Relaxed structures: Ca2AsCl

In Ca2AsCl, one Cl atom in 9 was replaced by S or Se. All runs used one cell of 36 atoms, in which the atoms and the lattice relaxed.

Ca2AsCl (P3m1), relaxed in r2SCAN (VASP):
{"group": "P3m1", "cell": {"a": 4.362, "c": 7.292}, "sites": [["As", "1c", "2/3", "1/3", 0.5451], ["Ca", "1a", 0, 0, 0.3624], ["Ca", "1b", "1/3", "2/3", 0.7601], ["Cl", "1a", 0, 0, 0.9838]]}

Ca2AsCl (P3m1), relaxed in PBE+D3(BJ) (CP2K):
{"group": "P3m1", "cell": {"a": 4.329, "c": 7.285}, "sites": [["As", "1c", "2/3", "1/3", 0.5458], ["Ca", "1a", 0, 0, 0.3607], ["Ca", "1b", "1/3", "2/3", 0.7619], ["Cl", "1a", 0, 0, 0.9831]]}

S substituting for Cl in Ca2AsCl (P3m1), 1 in 9, relaxed in r2SCAN (VASP):
{"group": "R3m", "cell": {"a": 13.002, "c": 22.017}, "sites": [["As", "9b", 0.2213, 0.4427, 0.8203], ["As", "9b", 0.2215, 0.443, 0.1502], ["As", "9b", 0.222, 0.111, 0.8183], ["Ca", "3a", 0, 0, 0.2139], ["Ca", "3a", 0, 0, 0.5455], ["Ca", "3a", 0, 0, 0.8851], ["Ca", "9b", 0.1053, 0.2105, 0.0751], ["Ca", "9b", 0.1094, 0.5547, 0.0785], ["Ca", "9b", 0.1108, 0.2216, 0.7465], ["Ca", "18c", 0.0005, 0.3345, 0.2139], ["Cl", "3a", 0, 0, 0.3388], ["Cl", "3a", 0, 0, 0.6713], ["Cl", "18c", 0.0053, 0.3363, 0.3389], ["S", "3a", 0, 0, 0.0073]]}

S substituting for Cl in Ca2AsCl (P3m1), 1 in 9, relaxed in PBEsol (GPAW):
{"group": "R3m", "cell": {"a": 12.849, "c": 21.832}, "sites": [["As", "9b", 0.2213, 0.4426, 0.8198], ["As", "9b", 0.2213, 0.4427, 0.15], ["As", "9b", 0.2219, 0.1109, 0.8179], ["Ca", "3a", 0, 0, 0.2141], ["Ca", "3a", 0, 0, 0.5459], ["Ca", "3a", 0, 0, 0.8853], ["Ca", "9b", 0.1056, 0.2111, 0.0747], ["Ca", "9b", 0.1097, 0.5548, 0.0781], ["Ca", "9b", 0.1108, 0.2217, 0.7459], ["Ca", "18c", 0.0002, 0.3344, 0.2144], ["Cl", "3a", 0, 0, 0.3393], ["Cl", "3a", 0, 0, 0.6717], ["Cl", "18c", 0.0048, 0.3359, 0.3394], ["S", "3a", 0, 0, 0.0076]]}

S substituting for Cl in Ca2AsCl (P3m1), 1 in 9, relaxed in PBE+D3(BJ) (CP2K):
{"group": "R3m", "cell": {"a": 12.899, "c": 21.988}, "sites": [["As", "9b", 0.2213, 0.4426, 0.1502], ["As", "9b", 0.2214, 0.4428, 0.8198], ["As", "9b", 0.2218, 0.1109, 0.8181], ["Ca", "3a", 0, 0, 0.2142], ["Ca", "3a", 0, 0, 0.5462], ["Ca", "3a", 0, 0, 0.8857], ["Ca", "9b", 0.1057, 0.2113, 0.0744], ["Ca", "9b", 0.1098, 0.5549, 0.0782], ["Ca", "9b", 0.1108, 0.2217, 0.746], ["Ca", "18c", 0.0002, 0.3343, 0.2145], ["Cl", "3a", 0, 0, 0.339], ["Cl", "3a", 0, 0, 0.6716], ["Cl", "18c", 0.0048, 0.3357, 0.3392], ["S", "3a", 0, 0, 0.0073]]}

Se substituting for Cl in Ca2AsCl (P3m1), 1 in 9, relaxed in r2SCAN (VASP):
{"group": "R3m", "cell": {"a": 13.008, "c": 22.122}, "sites": [["As", "9b", 0.2211, 0.4423, 0.8207], ["As", "9b", 0.2217, 0.4434, 0.4832], ["As", "9b", 0.2217, 0.4435, 0.1514], ["Ca", "3a", 0, 0, 0.214], ["Ca", "3a", 0, 0, 0.5464], ["Ca", "3a", 0, 0, 0.8797], ["Ca", "9b", 0.1077, 0.2154, 0.0771], ["Ca", "9b", 0.1103, 0.5552, 0.4123], ["Ca", "9b", 0.1107, 0.5553, 0.0788], ["Ca", "18c", 0.0023, 0.3342, 0.5476], ["Cl", "3a", 0, 0, 0.3389], ["Cl", "3a", 0, 0, 0.6714], ["Cl", "18c", 0.0051, 0.3349, 0.339], ["Se", "3a", 0, 0, 0.005]]}

Se substituting for Cl in Ca2AsCl (P3m1), 1 in 9, relaxed in PBEsol (GPAW):
{"group": "R3m", "cell": {"a": 12.855, "c": 21.936}, "sites": [["As", "9b", 0.2211, 0.4423, 0.8201], ["As", "9b", 0.2216, 0.4433, 0.1514], ["As", "9b", 0.2217, 0.4434, 0.4828], ["Ca", "3a", 0, 0, 0.2142], ["Ca", "3a", 0, 0, 0.5469], ["Ca", "3a", 0, 0, 0.8798], ["Ca", "9b", 0.1081, 0.2162, 0.0767], ["Ca", "9b", 0.1102, 0.5551, 0.4117], ["Ca", "9b", 0.1111, 0.5556, 0.0784], ["Ca", "18c", 0.0025, 0.3346, 0.5481], ["Cl", "3a", 0, 0, 0.3393], ["Cl", "3a", 0, 0, 0.6719], ["Cl", "18c", 0.0047, 0.3344, 0.3395], ["Se", "3a", 0, 0, 0.0052]]}

Se substituting for Cl in Ca2AsCl (P3m1), 1 in 9, relaxed in PBE+D3(BJ) (CP2K):
{"group": "R3m", "cell": {"a": 12.902, "c": 22.095}, "sites": [["As", "9b", 0.2212, 0.4425, 0.8202], ["As", "9b", 0.2216, 0.4431, 0.1515], ["As", "9b", 0.2217, 0.4434, 0.4829], ["Ca", "3a", 0, 0, 0.2143], ["Ca", "3a", 0, 0, 0.5472], ["Ca", "3a", 0, 0, 0.8799], ["Ca", "9b", 0.1081, 0.2162, 0.0764], ["Ca", "9b", 0.1102, 0.5551, 0.4117], ["Ca", "9b", 0.1111, 0.2221, 0.4119], ["Ca", "18c", 0.0026, 0.3347, 0.5482], ["Cl", "3a", 0, 0, 0.3391], ["Cl", "3a", 0, 0, 0.6717], ["Cl", "18c", 0.0046, 0.3342, 0.3393], ["Se", "3a", 0, 0, 0.0047]]}
